Relaxed structures: P42/nmc HfO2(100) on Pna21 BeSiN2(010)

4 cells of HfO2(100) on 3 of BeSiN2(010), with [001] along [100]; the film is strained by −1.7% and −3.5% in the plane and +1.8% along its normal. The learned potential PET-MAD placed the film on the substrate, for up to three pairs of terminations. DFT then relaxed up to 6 Å on each side of the interface, with the rest of the substrate held and the rest of the film rigid, and the same atoms of each slab alone.

The interface (36 Be, 44 Hf, 72 N, 88 O and 36 Si atoms), relaxed in r2SCAN+rVV10:
276
Lattice="0 4.9695 0 -14.0166 0 0 0 0 50.4" pbc="T T F"
N -11.029 2.101 7.117
N -6.357 2.101 7.117
N -1.684 2.101 7.117
N -13.398 0.455 7.181
N -8.725 0.455 7.181
N -4.053 0.455 7.181
Be -9.466 1.942 7.325
Be -4.794 1.942 7.325
Be -0.122 1.942 7.325
Si -11.762 0.672 7.37
Si -7.089 0.672 7.37
Si -2.417 0.672 7.37
Be -11.666 2.931 8.47
Be -6.993 2.931 8.47
Be -2.321 2.931 8.47
Si -14.007 4.538 8.524
Si -9.334 4.538 8.524
Si -4.662 4.538 8.524
N -11.081 4.565 8.512
N -6.409 4.565 8.512
N -1.736 4.565 8.512
N -13.445 2.904 8.561
N -8.773 2.904 8.561
N -4.101 2.904 8.561
N -13.457 0.411 9.971
Be -11.682 0.413 10.03
N -8.784 0.411 9.971
Be -7.01 0.413 10.03
N -4.112 0.411 9.971
Be -2.338 0.413 10.03
Si -14.013 2.058 9.996
N -11.086 2.089 10.009
Si -9.341 2.058 9.996
N -6.414 2.089 10.009
Si -4.669 2.058 9.996
N -1.741 2.089 10.009
N -13.423 2.878 11.402
Si -11.678 2.907 11.417
N -8.751 2.878 11.402
Si -7.006 2.907 11.417
N -4.079 2.878 11.402
Si -2.333 2.907 11.417
N -11.116 4.547 11.435
N -6.444 4.547 11.435
N -1.772 4.547 11.435
Be -14.015 4.559 11.418
Be -9.343 4.559 11.418
Be -4.671 4.559 11.418
Be -14.015 2.075 12.85
N -11.116 2.062 12.833
Be -9.343 2.075 12.85
N -6.444 2.062 12.833
Be -4.671 2.075 12.85
N -1.772 2.062 12.833
N -13.426 0.394 12.868
Si -11.678 0.422 12.851
N -8.754 0.394 12.868
Si -7.006 0.422 12.851
N -4.082 0.394 12.868
Si -2.333 0.422 12.851
N -13.452 2.907 14.304
Be -11.679 2.895 14.287
N -8.78 2.907 14.304
Be -7.007 2.895 14.287
N -4.108 2.907 14.304
Be -2.335 2.895 14.287
Si -14.014 4.548 14.286
Si -9.342 4.548 14.286
Si -4.669 4.548 14.286
N -11.09 4.576 14.269
N -6.418 4.576 14.269
N -1.746 4.576 14.269
N -13.452 0.422 15.703
Be -11.679 0.41 15.719
N -8.78 0.422 15.703
Be -7.007 0.41 15.719
N -4.108 0.422 15.703
Be -2.335 0.41 15.719
Si -14.014 2.063 15.72
N -11.09 2.091 15.738
Si -9.342 2.063 15.72
N -6.418 2.091 15.738
Si -4.669 2.063 15.72
N -1.746 2.091 15.738
N -13.426 2.878 17.139
N -8.754 2.878 17.139
N -4.082 2.878 17.139
Si -11.678 2.907 17.156
Si -7.006 2.907 17.156
Si -2.333 2.907 17.156
N -11.116 4.547 17.174
N -6.444 4.547 17.174
N -1.772 4.547 17.174
Be -14.015 4.559 17.157
Be -9.343 4.559 17.157
Be -4.671 4.559 17.157
N -13.427 0.404 18.577
Si -11.671 0.425 18.587
N -8.759 0.377 18.611
Si -7.015 0.419 18.593
N -4.076 0.4 18.62
Si -2.326 0.431 18.594
Be -14.012 2.079 18.569
N -11.117 2.064 18.573
Be -9.344 2.062 18.592
N -6.438 2.059 18.571
Be -4.679 2.071 18.578
N -1.774 2.073 18.581
N -13.468 2.906 19.994
Be -11.674 2.901 20.035
N -8.786 2.861 20.023
Be -7.016 2.884 20.029
N -4.09 2.902 20.041
Be -2.329 2.923 20.043
Si -9.347 4.505 20.031
Si -4.674 4.536 20.008
Si -14.008 4.55 19.976
N -11.098 4.579 20.003
N -6.411 4.577 20.008
N -1.747 4.608 20.027
N -13.444 0.44 21.39
Si -4.661 2.054 21.445
Si -0.015 2.072 21.421
N -8.789 0.35 21.458
Be -7.045 0.42 21.508
N -4.103 0.4 21.498
Be -11.654 0.455 21.491
Be -2.286 0.478 21.55
Si -9.342 1.994 21.461
N -11.1 2.116 21.52
N -6.382 2.097 21.478
N -1.77 2.15 21.544
Be -4.925 4.363 22.6
Be -0.064 4.419 22.563
N -8.671 2.76 22.795
N -13.491 2.933 22.761
N -4.073 2.915 22.875
Si -11.783 3.044 22.864
Si -7.004 2.977 22.863
Si -2.312 3.108 22.929
Be -9.409 4.262 22.927
N -11.104 4.612 22.887
N -6.495 4.611 22.93
N -1.615 4.675 22.976
O -6.322 2.249 24.248
O -2.174 2.371 24.442
O -11.58 2.453 24.369
O -9.146 4.433 24.593
Hf -4.292 1.429 24.688
Hf -11.024 0.61 24.787
Hf -7.547 0.718 24.977
Hf -0.939 0.76 24.98
O -13.061 4.942 25.016
O -2.828 0.062 25.336
O -9.306 1.717 25.332
O -5.597 0.042 25.426
O -4.225 2.277 26.417
O -0.537 2.156 26.544
Hf -9.398 3.251 26.504
O -10.989 4.564 26.614
O -7.332 2.077 26.746
O -11.363 2.113 26.839
Hf -12.845 3.588 26.757
O -7.793 4.585 26.786
O -0.74 4.648 26.787
Hf -2.475 3.619 26.86
Hf -5.939 3.651 26.957
O -4.142 4.459 27.418
O -12.851 0.011 28.412
Hf -0.599 1.128 28.533
O -2.429 2.418 28.535
O -9.365 2.569 28.495
Hf -11.115 1.132 28.596
Hf -7.717 1.114 28.593
O -13.026 2.565 28.633
Hf -4.152 1.037 28.693
O -5.767 2.475 28.668
O -2.284 4.939 28.708
O -6.026 4.964 28.651
O -9.429 0.081 28.752
O -11.151 2.137 30.434
O -7.647 2.137 30.434
O -4.143 2.137 30.434
O -0.639 2.137 30.434
Hf -12.904 3.564 30.433
Hf -9.4 3.564 30.433
Hf -5.895 3.564 30.433
Hf -2.391 3.564 30.433
O -11.152 4.645 30.434
O -7.647 4.645 30.434
O -4.143 4.645 30.434
O -0.639 4.645 30.434
O -12.904 0.015 32.248
O -9.4 0.015 32.248
O -5.896 0.015 32.248
O -2.392 0.015 32.248
Hf -11.152 1.095 32.248
Hf -7.648 1.095 32.248
Hf -4.144 1.095 32.248
Hf -0.64 1.095 32.248
O -12.904 2.522 32.248
O -9.4 2.522 32.248
O -5.895 2.522 32.248
O -2.391 2.522 32.248
O -11.151 2.137 34.062
O -7.647 2.137 34.062
O -4.143 2.137 34.062
O -0.639 2.137 34.062
Hf -12.904 3.564 34.062
Hf -9.4 3.564 34.062
Hf -5.895 3.564 34.062
Hf -2.391 3.564 34.062
O -11.152 4.645 34.062
O -7.647 4.645 34.062
O -4.143 4.645 34.062
O -0.639 4.645 34.062
O -12.904 0.015 35.877
O -9.4 0.015 35.877
O -5.896 0.015 35.877
O -2.392 0.015 35.877
Hf -11.152 1.095 35.876
Hf -7.648 1.095 35.876
Hf -4.144 1.095 35.876
Hf -0.64 1.095 35.876
O -12.904 2.522 35.877
O -9.4 2.522 35.877
O -5.895 2.522 35.877
O -2.391 2.522 35.877
O -11.151 2.137 37.691
O -7.647 2.137 37.691
O -4.143 2.137 37.691
O -0.639 2.137 37.691
Hf -12.904 3.564 37.691
Hf -9.4 3.564 37.691
Hf -5.895 3.564 37.691
Hf -2.391 3.564 37.691
O -11.152 4.645 37.691
O -7.647 4.645 37.691
O -4.143 4.645 37.691
O -0.639 4.645 37.691
O -12.904 0.054 39.431
O -9.4 0.054 39.431
O -5.895 0.054 39.431
O -2.391 0.054 39.431
Hf -11.15 1.058 39.409
Hf -7.646 1.058 39.409
Hf -4.142 1.058 39.409
Hf -0.638 1.058 39.409
O -12.904 2.557 39.554
O -9.4 2.557 39.554
O -5.896 2.557 39.554
O -2.392 2.557 39.554
O -11.152 1.904 41.35
O -7.648 1.904 41.35
O -4.144 1.904 41.35
O -0.64 1.904 41.35
O -11.15 4.385 41.378
O -7.646 4.385 41.378
O -4.142 4.385 41.378
O -0.638 4.385 41.378
Hf -12.903 3.217 41.601
Hf -9.399 3.217 41.601
Hf -5.895 3.217 41.601
Hf -2.391 3.217 41.601
Hf -11.152 0.695 42.956
Hf -7.648 0.695 42.956
Hf -4.144 0.695 42.956
Hf -0.639 0.695 42.956
O -12.904 1.961 43.211
O -9.4 1.961 43.211
O -5.896 1.961 43.211
O -2.392 1.961 43.211
O -12.904 4.523 43.285
O -9.4 4.523 43.285
O -5.896 4.523 43.285
O -2.391 4.523 43.285

The strained slab of P42/nmc HfO2(100) alone (44 Hf and 88 O atoms), relaxed in r2SCAN+rVV10:
132
Lattice="0 4.9695 0 -14.0166 0 0 0 0 32" pbc="T T F"
O -12.886 4.536 6.795
O -9.382 4.536 6.795
O -5.878 4.536 6.795
O -2.374 4.536 6.795
O -12.886 1.977 6.857
O -9.382 1.977 6.857
O -5.878 1.977 6.857
O -2.374 1.977 6.857
Hf -11.134 0.711 7.112
Hf -7.63 0.711 7.112
Hf -4.126 0.711 7.112
Hf -0.622 0.711 7.112
Hf -12.886 3.237 8.466
Hf -9.382 3.237 8.466
Hf -5.878 3.237 8.466
Hf -2.374 3.237 8.466
O -11.134 1.925 8.711
O -7.63 1.925 8.711
O -4.126 1.925 8.711
O -0.622 1.925 8.711
O -11.134 4.406 8.694
O -7.63 4.406 8.694
O -4.126 4.406 8.694
O -0.622 4.406 8.694
O -12.887 2.565 10.51
O -9.382 2.565 10.51
O -5.878 2.565 10.51
O -2.374 2.566 10.51
O -12.887 0.062 10.627
O -9.383 0.062 10.627
O -5.878 0.062 10.627
O -2.374 0.061 10.627
Hf -11.135 1.068 10.644
Hf -7.63 1.068 10.644
Hf -4.126 1.068 10.644
Hf -0.622 1.068 10.644
O -11.134 2.147 12.372
O -7.63 2.147 12.372
O -4.126 2.147 12.372
O -0.622 2.147 12.372
Hf -12.887 3.574 12.371
Hf -9.383 3.574 12.371
Hf -5.878 3.574 12.371
Hf -2.374 3.574 12.371
O -11.135 4.654 12.372
O -7.63 4.654 12.372
O -4.126 4.654 12.372
O -0.622 4.654 12.372
O -12.887 0.025 14.186
O -9.383 0.025 14.186
O -5.879 0.025 14.186
O -2.375 0.025 14.186
Hf -11.135 1.105 14.186
Hf -7.631 1.105 14.186
Hf -4.127 1.105 14.186
Hf -0.623 1.105 14.186
O -12.887 2.531 14.186
O -9.383 2.531 14.186
O -5.878 2.531 14.186
O -2.374 2.531 14.186
O -11.134 2.147 16
O -7.63 2.147 16
O -4.126 2.147 16
O -0.622 2.147 16
Hf -12.887 3.574 16
Hf -9.383 3.574 16
Hf -5.878 3.574 16
Hf -2.374 3.574 16
O -11.135 4.654 16
O -7.63 4.654 16
O -4.126 4.654 16
O -0.622 4.654 16
O -12.887 0.025 17.815
O -9.383 0.025 17.815
O -5.879 0.025 17.815
O -2.375 0.025 17.815
Hf -11.135 1.105 17.814
Hf -7.631 1.105 17.814
Hf -4.127 1.105 17.814
Hf -0.623 1.105 17.814
O -12.887 2.531 17.814
O -9.383 2.531 17.814
O -5.878 2.531 17.814
O -2.374 2.531 17.814
O -11.134 2.147 19.629
O -7.63 2.147 19.629
O -4.126 2.147 19.629
O -0.622 2.147 19.629
Hf -12.887 3.574 19.629
Hf -9.383 3.574 19.629
Hf -5.878 3.574 19.629
Hf -2.374 3.574 19.629
O -11.135 4.654 19.629
O -7.63 4.654 19.629
O -4.126 4.654 19.629
O -0.622 4.654 19.629
Hf -11.134 1.067 21.347
Hf -7.63 1.067 21.347
Hf -4.125 1.067 21.347
Hf -0.621 1.067 21.347
O -12.887 0.063 21.369
O -9.383 0.063 21.369
O -5.878 0.063 21.369
O -2.374 0.063 21.369
O -12.887 2.566 21.492
O -9.383 2.566 21.492
O -5.879 2.566 21.492
O -2.375 2.566 21.492
O -11.135 1.914 23.288
O -7.631 1.914 23.288
O -4.127 1.914 23.288
O -0.623 1.914 23.288
O -11.134 4.394 23.316
O -7.63 4.394 23.316
O -4.125 4.394 23.316
O -0.621 4.394 23.316
Hf -12.886 3.227 23.539
Hf -9.382 3.227 23.539
Hf -5.878 3.227 23.539
Hf -2.374 3.227 23.539
Hf -11.135 0.705 24.893
Hf -7.631 0.705 24.893
Hf -4.127 0.705 24.893
Hf -0.622 0.705 24.893
O -12.887 1.97 25.149
O -9.383 1.97 25.149
O -5.879 1.97 25.149
O -2.375 1.97 25.149
O -12.887 4.532 25.223
O -9.383 4.532 25.223
O -5.879 4.532 25.223
O -2.374 4.532 25.223

The interface (36 Be, 44 Hf, 72 N, 88 O and 36 Si atoms), relaxed in r2SCAN+rVV10:
276
Lattice="0 4.9695 0 -14.0166 0 0 0 0 50.4" pbc="T T F"
N -13.432 2.895 7.055
N -8.76 2.895 7.055
N -4.087 2.895 7.055
N -11.046 4.52 7.121
N -6.373 4.52 7.121
N -1.701 4.52 7.121
Si -11.831 3.055 7.284
Si -7.159 3.055 7.284
Si -2.487 3.055 7.284
Be -9.44 4.339 7.277
Be -4.768 4.339 7.277
Be -0.096 4.339 7.277
Be -14.013 2.042 8.395
N -11.097 2.042 8.444
Be -9.341 2.042 8.395
N -6.425 2.042 8.444
Be -4.668 2.042 8.395
N -1.753 2.042 8.444
N -13.422 0.374 8.495
Si -11.676 0.424 8.467
N -8.75 0.374 8.495
Si -7.004 0.424 8.467
N -4.078 0.374 8.495
Si -2.332 0.424 8.467
N -13.448 2.905 9.947
N -8.776 2.905 9.947
N -4.103 2.905 9.947
Si -14.013 4.543 9.938
Si -9.341 4.543 9.938
Si -4.669 4.543 9.938
N -11.092 4.585 9.912
N -6.42 4.585 9.912
N -1.748 4.585 9.912
Be -11.687 2.905 9.968
Be -7.014 2.905 9.968
Be -2.342 2.905 9.968
N -13.452 0.425 11.34
N -8.78 0.425 11.34
N -4.108 0.425 11.34
Be -11.679 0.41 11.353
Be -7.007 0.41 11.353
Be -2.335 0.41 11.353
Si -14.014 2.063 11.354
N -11.09 2.091 11.371
Si -9.342 2.063 11.354
N -6.418 2.091 11.371
Si -4.669 2.063 11.354
N -1.746 2.091 11.371
N -13.426 2.878 12.772
Si -11.678 2.907 12.789
N -8.754 2.878 12.772
Si -7.006 2.907 12.789
N -4.082 2.878 12.772
Si -2.333 2.907 12.789
N -11.116 4.547 12.807
N -6.444 4.547 12.807
N -1.772 4.547 12.807
Be -14.015 4.559 12.79
Be -9.343 4.559 12.79
Be -4.671 4.559 12.79
N -13.426 0.394 14.24
Si -11.678 0.422 14.223
N -8.754 0.394 14.24
Si -7.006 0.422 14.223
N -4.082 0.394 14.24
Si -2.333 0.422 14.223
Be -14.015 2.075 14.222
N -11.116 2.062 14.205
Be -9.343 2.075 14.222
N -6.444 2.062 14.205
Be -4.671 2.075 14.222
N -1.772 2.062 14.205
N -11.09 4.576 15.641
N -6.418 4.576 15.641
N -1.746 4.576 15.641
N -13.452 2.907 15.676
Be -11.679 2.895 15.66
N -8.78 2.907 15.676
Be -7.007 2.895 15.66
N -4.108 2.907 15.676
Be -2.335 2.895 15.66
Si -14.014 4.548 15.658
Si -9.342 4.548 15.658
Si -4.669 4.548 15.658
N -13.452 0.422 17.075
Be -11.679 0.41 17.091
N -8.78 0.422 17.075
Be -7.007 0.41 17.091
N -4.108 0.422 17.075
Be -2.335 0.41 17.091
Si -14.014 2.063 17.093
N -11.09 2.091 17.11
Si -9.342 2.063 17.093
N -6.418 2.091 17.11
Si -4.669 2.063 17.093
N -1.746 2.091 17.11
N -13.427 2.871 18.514
Si -11.675 2.906 18.52
N -8.76 2.872 18.529
Si -7.006 2.914 18.544
N -4.085 2.882 18.506
Si -2.343 2.906 18.517
Be -14.007 4.547 18.522
N -11.106 4.543 18.521
N -1.758 4.538 18.536
Be -9.328 4.554 18.536
Be -4.683 4.563 18.523
N -6.449 4.559 18.554
Si -11.663 0.422 19.919
N -4.081 0.392 19.949
Si -2.341 0.421 19.922
Be -0.003 2.039 19.948
N -11.118 2.066 19.929
N -1.768 2.057 19.925
N -13.419 0.358 19.97
N -8.754 0.38 20.002
Si -7.001 0.455 19.984
Be -9.342 2.059 20.002
N -6.449 2.099 19.967
Be -4.68 2.082 19.96
N -13.475 2.841 21.427
Be -11.706 2.902 21.418
N -4.061 2.917 21.389
Be -2.338 2.913 21.382
Si -13.99 4.479 21.384
Si -9.329 4.522 21.427
Si -4.691 4.537 21.376
N -11.086 4.588 21.355
N -1.73 4.597 21.392
N -6.423 4.667 21.425
Be -6.981 2.988 21.547
N -8.805 2.883 21.559
Be -11.774 0.658 22.48
Be -2.483 0.688 22.482
N -4.068 0.409 22.733
N -13.348 0.32 22.776
N -8.785 0.417 22.829
Si -0.024 1.908 22.801
Si -4.651 2.027 22.78
N -11.256 2.123 22.811
N -1.736 2.087 22.82
Be -6.995 0.796 22.939
Si -9.577 1.976 22.886
N -6.293 2.321 22.91
O -3.908 2.616 24.189
O -13.842 2.547 24.32
O -9.287 2.418 24.446
O -6.76 0.279 24.485
Hf -1.921 3.428 24.572
Hf -8.594 4.245 24.731
Hf -12.499 3.965 24.919
Hf -5.336 3.871 24.998
O -10.643 4.885 24.98
O -0.337 4.816 25.224
O -3.344 4.774 25.317
O -7.089 3.041 25.553
O -1.854 2.406 26.227
O -12.15 2.47 26.323
O -8.627 0.045 26.62
Hf -10.511 1.227 26.625
O -5.032 2.572 26.734
O -5.423 0.08 26.792
Hf -3.526 1.152 26.804
Hf -0.074 1.202 26.787
Hf -7.045 1.515 26.824
O -12.379 4.948 26.795
O -8.972 2.425 27.083
O -1.741 0.193 27.256
O -0.054 2.787 28.349
O -10.505 0.313 28.496
O -6.986 2.727 28.556
O -3.429 2.696 28.619
Hf -8.8 3.846 28.57
Hf -12.279 3.886 28.646
Hf -5.278 3.863 28.578
O -3.665 0.241 28.663
O -7.072 0.263 28.67
O -13.89 0.353 28.705
Hf -1.791 3.849 28.717
O -10.624 2.811 28.791
Hf -10.538 1.337 30.457
Hf -7.034 1.337 30.457
Hf -3.53 1.337 30.457
Hf -0.025 1.337 30.457
O -12.29 2.418 30.458
O -8.786 2.418 30.458
O -5.282 2.418 30.458
O -1.778 2.418 30.458
O -12.29 4.88 30.457
O -8.786 4.88 30.457
O -5.281 4.88 30.457
O -1.777 4.88 30.457
O -10.538 0.295 32.272
O -7.034 0.295 32.272
O -3.53 0.295 32.272
O -0.025 0.295 32.272
O -10.538 2.758 32.272
O -7.034 2.758 32.272
O -3.53 2.758 32.272
O -0.026 2.758 32.272
Hf -12.29 3.838 32.272
Hf -8.786 3.838 32.272
Hf -5.282 3.838 32.272
Hf -1.778 3.838 32.272
Hf -10.538 1.337 34.086
Hf -7.034 1.337 34.086
Hf -3.53 1.337 34.086
Hf -0.025 1.337 34.086
O -12.29 2.418 34.086
O -8.786 2.418 34.086
O -5.282 2.418 34.086
O -1.778 2.418 34.086
O -12.29 4.88 34.086
O -8.786 4.88 34.086
O -5.281 4.88 34.086
O -1.777 4.88 34.086
O -10.538 0.295 35.9
O -7.034 0.295 35.9
O -3.53 0.295 35.9
O -0.025 0.295 35.9
O -10.538 2.758 35.9
O -7.034 2.758 35.9
O -3.53 2.758 35.9
O -0.026 2.758 35.9
Hf -12.29 3.838 35.9
Hf -8.786 3.838 35.9
Hf -5.282 3.838 35.9
Hf -1.778 3.838 35.9
Hf -10.538 1.337 37.714
Hf -7.034 1.337 37.714
Hf -3.53 1.337 37.714
Hf -0.025 1.337 37.714
O -12.29 2.418 37.715
O -8.786 2.418 37.715
O -5.282 2.418 37.715
O -1.778 2.418 37.715
O -12.29 4.88 37.715
O -8.786 4.88 37.715
O -5.281 4.88 37.715
O -1.777 4.88 37.715
Hf -12.289 3.8 39.433
Hf -8.785 3.8 39.433
Hf -5.281 3.8 39.433
Hf -1.776 3.8 39.433
O -10.538 2.796 39.455
O -7.034 2.796 39.455
O -3.53 2.796 39.455
O -0.025 2.796 39.455
O -10.538 0.33 39.578
O -7.034 0.33 39.578
O -3.53 0.33 39.578
O -0.026 0.33 39.578
O -12.289 2.158 41.401
O -8.785 2.158 41.401
O -5.281 2.158 41.401
O -1.776 2.158 41.401
O -12.291 4.647 41.374
O -8.786 4.647 41.374
O -5.282 4.647 41.374
O -1.778 4.647 41.374
Hf -10.537 0.99 41.625
Hf -7.033 0.99 41.625
Hf -3.529 0.99 41.625
Hf -0.025 0.99 41.625
Hf -12.29 3.438 42.979
Hf -8.786 3.438 42.979
Hf -5.282 3.438 42.979
Hf -1.778 3.438 42.979
O -10.538 4.703 43.235
O -7.034 4.703 43.235
O -3.53 4.703 43.235
O -0.026 4.703 43.235
O -10.538 2.296 43.308
O -7.034 2.296 43.308
O -3.53 2.296 43.308
O -0.025 2.296 43.308
